Relaxed structures: CdAs4

In CdAs4, one As atom in 24 (4-fold site) was replaced by Ge, Se or Pb. All runs used one cell of 30 atoms, in which the atoms and the lattice relaxed.

Ge substituting for As (4-fold site) in CdAs4 (P21/c), 1 in 24, relaxed in r2SCAN:
30
Lattice="5.487 -5.5562 -0.0048 -4.4858 -0.0313 -8.0525 6.5 5.537 -8.0048" pbc="T T T"
As 4.077 3.409 -15.281
As 5.939 -1.218 -14.113
As 3.068 1.568 -14.031
As 4.951 0.616 -12.831
Cd 7 2.712 -12
Cd 1.627 2.819 -12.036
As 3.542 -0.715 -11.288
As 3.536 4.869 -11.242
As 5.439 -1.658 -10.094
As 5.433 3.913 -10.061
As 2.563 1.127 -10.012
Ge 7.989 1.151 -9.97
As 4.451 -3.492 -8.818
As 4.447 2.077 -8.8
Cd 1.002 -0.036 -8.03
Cd 6.481 -0.003 -8.046
As 3.054 -2.143 -7.276
As 3.045 3.425 -7.26
As 4.941 -1.181 -6.073
As 2.069 -3.969 -5.989
As -0.539 -1.205 -6.047
As 2.067 1.588 -5.983
As 3.951 -4.929 -4.781
As 3.968 0.661 -4.786
Cd 5.969 -2.812 -4.017
As 2.557 -0.683 -3.25
As 4.446 -1.62 -2.03
As 1.567 1.146 -1.969
As 3.435 -3.44 -0.771
Cd 5.429 -5.499 -0.02

Ge substituting for As (4-fold site) in CdAs4 (P21/c), 1 in 24, relaxed in PBEsol:
30
Lattice="5.4192 -5.4971 0.0182 -4.4637 -0.0304 -8.0196 6.3861 5.4781 -7.9269" pbc="T T T"
As 3.941 3.4 -15.179
As 5.834 -1.215 -14.003
As 2.946 1.539 -13.925
As 4.856 0.635 -12.715
Cd 1.549 2.78 -11.954
Cd 6.869 2.689 -11.905
As 3.435 -0.736 -11.215
As 3.426 4.798 -11.157
As 5.359 -1.627 -10.011
As 5.353 3.88 -9.983
As 2.466 1.12 -9.933
Ge 7.821 1.157 -9.867
As 4.381 -3.478 -8.728
As 4.375 2.03 -8.715
Cd 0.955 -0.032 -7.974
Cd 6.368 -0.013 -7.956
As 2.966 -2.095 -7.23
As 2.959 3.418 -7.217
As -0.537 -1.199 -6.017
As 4.874 -1.178 -6.014
As 1.993 -3.938 -5.94
As 1.991 1.565 -5.932
As 3.897 -4.849 -4.717
As 3.918 0.686 -4.726
Cd 5.877 -2.785 -3.966
As 2.494 -0.699 -3.236
As 4.405 -1.592 -2.006
As 1.518 1.143 -1.945
As 3.405 -3.427 -0.74
Cd 5.372 -5.452 0.003

Se substituting for As (4-fold site) in CdAs4 (P21/c), 1 in 24, relaxed in r2SCAN:
30
Lattice="5.5168 -5.5474 -0.0495 -4.4133 -0.0003 -8.0272 6.6176 5.544 -8.1239" pbc="T T T"
As 4.239 3.433 -15.433
As 6.15 -1.188 -14.192
As 3.237 1.602 -14.167
As 5.128 0.651 -12.943
Cd 7.068 2.78 -12.25
Cd 1.552 2.68 -12.142
As 3.721 -0.655 -11.361
As 3.749 4.812 -11.439
Se 8.287 1.107 -10.18
As 5.617 3.93 -10.15
As 5.606 -1.582 -10.13
As 2.688 1.169 -10.113
As 4.582 -3.414 -8.851
As 4.568 2.113 -8.887
Cd 1.118 0.033 -8.08
Cd -4.362 -0.008 -7.994
Cd 6.458 0.014 -8.048
As 3.132 -2.106 -7.309
As 3.153 3.443 -7.336
As -0.502 -1.122 -6.101
As 2.136 1.621 -6.053
As 2.124 -3.928 -6.026
As 5.002 -1.201 -6.05
As 4.04 -4.856 -4.829
As 3.987 0.643 -4.82
Cd 6.118 -2.774 -4.048
As 2.58 -0.677 -3.257
As 4.514 -1.585 -2.067
As 1.599 1.166 -1.986
As 3.562 -3.385 -0.754

Se substituting for As (4-fold site) in CdAs4 (P21/c), 1 in 24, relaxed in PBEsol:
30
Lattice="5.443 -5.4876 -0.0269 -4.3784 0.0082 -7.9853 6.5023 5.49 -8.0527" pbc="T T T"
As 4.109 3.429 -15.328
As 6.049 -1.169 -14.08
As 3.127 1.594 -14.042
As 5.043 0.681 -12.82
Cd 1.493 2.669 -12.052
Cd 6.943 2.77 -12.134
As 3.652 4.75 -11.37
As 3.619 -0.662 -11.28
Se 8.123 1.107 -10.064
As 5.537 3.903 -10.068
As 5.528 -1.552 -10.046
As 2.593 1.174 -10.03
As 4.513 -3.393 -8.761
As 4.496 2.076 -8.797
Cd -4.332 0.002 -7.95
Cd 1.079 0.031 -8.031
Cd 6.362 0.02 -7.973
As 3.045 -2.053 -7.261
As 3.063 3.44 -7.291
As -0.485 -1.113 -6.071
As 2.051 -3.885 -5.966
As 4.939 -1.192 -5.997
As 2.057 1.603 -6.007
As 3.998 -4.772 -4.776
As 3.93 0.662 -4.764
Cd 6.032 -2.736 -4.002
As 2.506 -0.693 -3.241
As 4.462 -1.565 -2.056
As 1.539 1.164 -1.962
As 3.521 -3.383 -0.732

Pb substituting for As (4-fold site) in CdAs4 (P21/c), 1 in 24, relaxed in r2SCAN:
30
Lattice="5.5128 -5.5886 -0.0159 -4.503 -0.0438 -8.1079 6.5481 5.5705 -8.0641" pbc="T T T"
As 4.139 3.422 -15.395
As 5.981 -1.26 -14.224
As 3.136 1.546 -14.164
As 5.01 0.6 -12.945
Cd 1.642 2.766 -12.168
As 3.599 -0.722 -11.379
As 3.604 4.769 -11.44
As 5.487 -1.684 -10.175
As 5.486 3.92 -10.169
As 2.619 1.138 -10.116
Pb 7.87 1.189 -10.046
As 4.478 -3.505 -8.886
As 4.491 2.081 -8.882
Cd 1.042 0.036 -8.134
Cd 12.013 0.004 -8.072
Cd 6.414 -0.162 -7.917
As 3.049 -2.178 -7.336
As 3.082 3.425 -7.311
As -0.559 -1.082 -6.171
As 2.062 -4.003 -6.041
As 4.895 -1.277 -6.026
As 2.088 1.593 -6.018
As 3.947 -4.938 -4.803
As 3.981 0.65 -4.815
Cd 0.489 -2.627 -4.235
Cd 6.038 -2.864 -3.985
As 2.603 -0.685 -3.239
As 4.525 -1.589 -2.024
As 1.588 1.127 -1.949
As 3.577 -3.391 -0.709

Pb substituting for As (4-fold site) in CdAs4 (P21/c), 1 in 24, relaxed in PBEsol:
30
Lattice="5.45 -5.5285 0.0139 -4.4835 -0.0316 -8.0651 6.4291 5.5096 -7.9792" pbc="T T T"
As 3.993 3.419 -15.278
As 5.873 -1.245 -14.093
As 3.01 1.521 -14.052
As 4.915 0.635 -12.815
Cd 1.536 2.718 -12.081
As 3.493 -0.733 -11.296
As 3.481 4.7 -11.345
As 5.414 -1.639 -10.082
As 5.402 3.886 -10.089
As 2.519 1.139 -10.031
Pb 7.732 1.213 -9.918
As 4.408 -3.472 -8.774
As 4.422 2.03 -8.792
Cd 0.999 0.048 -8.067
Cd 6.42 5.482 -7.972
Cd 6.294 -0.176 -7.824
As 2.947 -2.12 -7.276
As 2.995 3.413 -7.268
As -0.57 -1.04 -6.134
As 1.978 -3.967 -5.975
As 2.009 1.573 -5.957
As 4.812 -1.279 -5.945
As 3.888 -4.835 -4.714
As 3.924 0.674 -4.742
Cd 0.459 -2.578 -4.218
Cd 5.959 -2.833 -3.92
As 2.535 -0.702 -3.212
As 4.488 -1.559 -1.996
As 1.537 1.124 -1.914
As 3.578 -3.374 -0.652
